Relaxed crystal structures

CaLaF5 (I-4m2), relaxed in r2SCAN:
{"group": "I-4m2", "cell": {"a": 5.799, "c": 10.803}, "sites": [["La", "4f", 0, 0.5, 0.0198], ["Ca", "4e", 0, 0, 0.2324], ["F", "2a", 0, 0, 0], ["F", "2c", 0, 0.5, 0.25], ["F", "16j", 0.2842, 0.2511, 0.1267]]}

LaMn2F7 (I4/mmm), relaxed in r2SCAN:
{"group": "I4/mmm", "cell": {"a": 3.713, "c": 17.141}, "sites": [["La", "2a", 0, 0, 0], ["Mn", "4e", 0, 0, 0.3247], ["F", "2b", 0, 0, 0.5], ["F", "8g", 0, 0.5, 0.1016], ["F", "4d", 0, 0.5, 0.25]]}

LaLuF6 (C2), relaxed in r2SCAN:
{"group": "C2", "cell": {"a": 12.033, "b": 6.94, "c": 7.099, "beta": 90.6}, "sites": [["La", "2a", 0, 0.658, 0], ["La", "4c", 0.1711, 0.8336, 0.4983], ["Lu", "4c", 0.3262, 0.6795, -0.0026], ["Lu", "2b", 0, 0.3408, 0.5], ["F", "2a", 0, 0.0225, 0], ["F", "2b", 0, 0.0216, 0.5], ["F", "4c", 0.3278, -0.0087, 0.9243], ["F", "4c", 0.3425, -0.0087, 0.446], ["F", "4c", 0.0387, 0.3428, 0.8235], ["F", "4c", 0.1679, 0.7576, 0.8299], ["F", "4c", 0.8147, 0.8849, 0.846], ["F", "4c", 0.9765, 0.6672, 0.667], ["F", "4c", 0.8553, 0.2074, 0.6721], ["F", "4c", 0.1859, 0.1248, 0.6896]]}

LaScF6 (C2), relaxed in r2SCAN:
{"group": "C2", "cell": {"a": 12.451, "b": 7.097, "c": 7.069, "beta": 96.66}, "sites": [["La", "2a", 0, 0.658, 0], ["La", "4c", 0.162, 0.8832, 0.5346], ["Sc", "4c", 0.3379, 0.6606, 0.939], ["Sc", "2b", 0, 0.3863, 0.5], ["F", "2a", 0, 0.0799, 0], ["F", "2b", 0, 0.1062, 0.5], ["F", "4c", 0.3517, 0.9363, 0.912], ["F", "4c", 0.3585, 1.0333, 0.5073], ["F", "4c", 0.029, 0.4066, 0.7761], ["F", "4c", 0.1806, 0.7141, 0.8557], ["F", "4c", 0.8304, 0.8976, 0.8232], ["F", "4c", 0.9984, 0.7844, 0.6789], ["F", "4c", 0.8285, 0.1979, 0.6256], ["F", "4c", 0.1711, 0.1096, 0.7871]]}

LaLuF6 (C2/m), relaxed in r2SCAN:
{"group": "I2/m", "cell": {"a": 6.835, "b": 4.123, "c": 14.347, "beta": 92.05}, "sites": [["La", "4i", 0.3586, 0, 0.1273], ["Lu", "4i", 0.369, 0, 0.6189], ["F", "4i", 0.9955, 0, 0.1319], ["F", "4i", 0.0482, 0, 0.6204], ["F", "4i", 0.301, 0, 0.2984], ["F", "4i", 0.3364, 0, 0.4637], ["F", "4i", 0.3596, 0, 0.7674], ["F", "4i", 0.3189, 0, 0.9566]]}

LaLuF6 (P1), relaxed in r2SCAN:
{"group": "P1", "cell": {"a": 6.928, "b": 7.041, "c": 7.074, "alpha": 91.5, "beta": 90.01, "gamma": 120.51}, "sites": [["La", "1a", 0.658, 0, 0.25], ["Lu", "1a", -0.0084, 0.6407, 0.2493], ["Lu", "1a", 0.3428, 0.3499, 0.2478], ["La", "1a", 0.3168, -0.0126, 0.7477], ["Lu", "1a", -0.0023, 0.3156, 0.7467], ["La", "1a", 0.6447, 0.6514, 0.7511], ["F", "1a", 0.0196, 0.0045, 0.2488], ["F", "1a", -0.0177, 0.0091, 0.8107], ["F", "1a", 0.2989, 0.636, 0.173], ["F", "1a", 0.6584, 0.3506, 0.3387], ["F", "1a", 0.6878, 0.3348, 0.7613], ["F", "1a", 0.2821, 0.6327, 0.6901], ["F", "1a", 0.3975, 0.1075, 0.0811], ["F", "1a", 0.9133, 0.3121, 0.0537], ["F", "1a", 0.6792, 0.6185, 0.1011], ["F", "1a", 0.0267, 0.3703, 0.4116], ["F", "1a", 0.3158, 0.9176, 0.4056], ["F", "1a", 0.563, 0.6551, 0.4233], ["F", "1a", 0.5853, 0.915, 0.9218], ["F", "1a", 0.0382, 0.7002, 0.9388], ["F", "1a", 0.3021, 0.367, 0.9221], ["F", "1a", 0.9514, 0.7049, 0.5552], ["F", "1a", 0.712, 0.0319, 0.5902], ["F", "1a", 0.2966, 0.2724, 0.5653]]}

LaInF6 (C2), relaxed in r2SCAN:
{"group": "C2", "cell": {"a": 12.345, "b": 7.102, "c": 7.079, "beta": 93.42}, "sites": [["La", "2a", 0, 0.658, 0], ["La", "4c", 0.1631, 0.8724, 0.5225], ["In", "4c", 0.3328, 0.6618, 0.9531], ["In", "2b", 0, 0.3715, 0.5], ["F", "2a", 0, 0.0609, 0], ["F", "2b", 0, 0.0786, 0.5], ["F", "4c", 0.3418, 0.9513, 0.9373], ["F", "4c", 0.3506, 1.0234, 0.4943], ["F", "4c", 0.0194, 0.3864, 0.7845], ["F", "4c", 0.174, 0.7329, 0.8467], ["F", "4c", 0.8275, 0.8942, 0.8297], ["F", "4c", 0.9929, 0.7567, 0.6745], ["F", "4c", 0.8333, 0.1988, 0.6362], ["F", "4c", 0.1741, 0.12, 0.7582]]}

TlLaF6 (C2), relaxed in r2SCAN:
{"group": "C2", "cell": {"a": 12.42, "b": 7.054, "c": 7.12, "beta": 91.04}, "sites": [["La", "2a", 0, 0.658, 0], ["La", "4c", 0.1648, 0.8516, 0.5091], ["Tl", "4c", 0.3258, 0.6561, 0.9716], ["Tl", "2b", 0, 0.3582, 0.5], ["F", "2a", 0, 0.031, 0], ["F", "2b", 0, 0.044, 0.5], ["F", "4c", 0.3341, 0.9651, 0.9463], ["F", "4c", 0.341, 0.0053, 0.4722], ["F", "4c", 0.0167, 0.3627, 0.7968], ["F", "4c", 0.1661, 0.7535, 0.8367], ["F", "4c", 0.8291, 0.8764, 0.8354], ["F", "4c", 0.9856, 0.7118, 0.6692], ["F", "4c", 0.8357, 0.1899, 0.6494], ["F", "4c", 0.1808, 0.1278, 0.7254]]}

TlLaF6 (C2/m), relaxed in r2SCAN:
{"group": "I2/m", "cell": {"a": 7.207, "b": 4.074, "c": 14.204, "beta": 93.43}, "sites": [["La", "4i", 0.3372, 0, 0.1272], ["Tl", "4i", 0.3315, 0, 0.6187], ["F", "4i", 0.9909, 0, 0.1261], ["F", "4i", 0.0215, 0, 0.6239], ["F", "4i", 0.2973, 0, 0.2992], ["F", "4i", 0.3254, 0, 0.4705], ["F", "4i", 0.3672, 0, 0.7645], ["F", "4i", 0.3357, 0, 0.9519]]}

TlLaF6 (P1), relaxed in r2SCAN:
{"group": "P1", "cell": {"a": 7.1, "b": 7.167, "c": 7.094, "alpha": 91.23, "beta": 90.54, "gamma": 121.31}, "sites": [["La", "1a", 0.658, 0, 0.25], ["Tl", "1a", -0.0092, 0.667, 0.2457], ["Tl", "1a", 0.3516, 0.3457, 0.235], ["La", "1a", 0.3164, -0.0147, 0.7397], ["Tl", "1a", -0.0198, 0.3116, 0.7433], ["La", "1a", 0.6309, 0.6487, 0.7391], ["F", "1a", 0.0201, 0.0083, 0.2355], ["F", "1a", -0.0234, 0.0006, 0.7792], ["F", "1a", 0.2725, 0.6045, 0.2009], ["F", "1a", 0.6847, 0.3592, 0.3181], ["F", "1a", 0.6776, 0.3384, 0.7658], ["F", "1a", 0.2718, 0.6237, 0.6736], ["F", "1a", 0.4004, 0.1068, 0.0738], ["F", "1a", 0.9065, 0.2803, 0.0385], ["F", "1a", 0.6823, 0.6298, 0.082], ["F", "1a", -0.0092, 0.3045, 0.4381], ["F", "1a", 0.3161, 0.9273, 0.3941], ["F", "1a", 0.5946, 0.6712, 0.4082], ["F", "1a", 0.5512, 0.8828, 0.9318], ["F", "1a", 0.0496, 0.7017, 0.9434], ["F", "1a", 0.3036, 0.3621, 0.9089], ["F", "1a", 0.9558, 0.6974, 0.5541], ["F", "1a", 0.6553, 0.0048, 0.6025], ["F", "1a", 0.3414, 0.287, 0.545]]}

TlLaF6 (C2), relaxed in PBEsol:
{"group": "C2", "cell": {"a": 12.421, "b": 7.023, "c": 7.112, "beta": 91.19}, "sites": [["La", "2a", 0, 0.658, 0], ["La", "4c", 0.1631, 0.8541, 0.5122], ["Tl", "4c", 0.3249, 0.6514, 0.9688], ["Tl", "2b", 0, 0.3636, 0.5], ["F", "2a", 0, 0.0282, 0], ["F", "2b", 0, 0.0471, 0.5], ["F", "4c", 0.3344, 0.9632, 0.9504], ["F", "4c", 0.3396, 0.0077, 0.476], ["F", "4c", 0.0147, 0.3661, 0.7964], ["F", "4c", 0.165, 0.7543, 0.8381], ["F", "4c", 0.8303, 0.8717, 0.8308], ["F", "4c", 0.9872, 0.7152, 0.6688], ["F", "4c", 0.8333, 0.1886, 0.6473], ["F", "4c", 0.1785, 0.1258, 0.728]]}
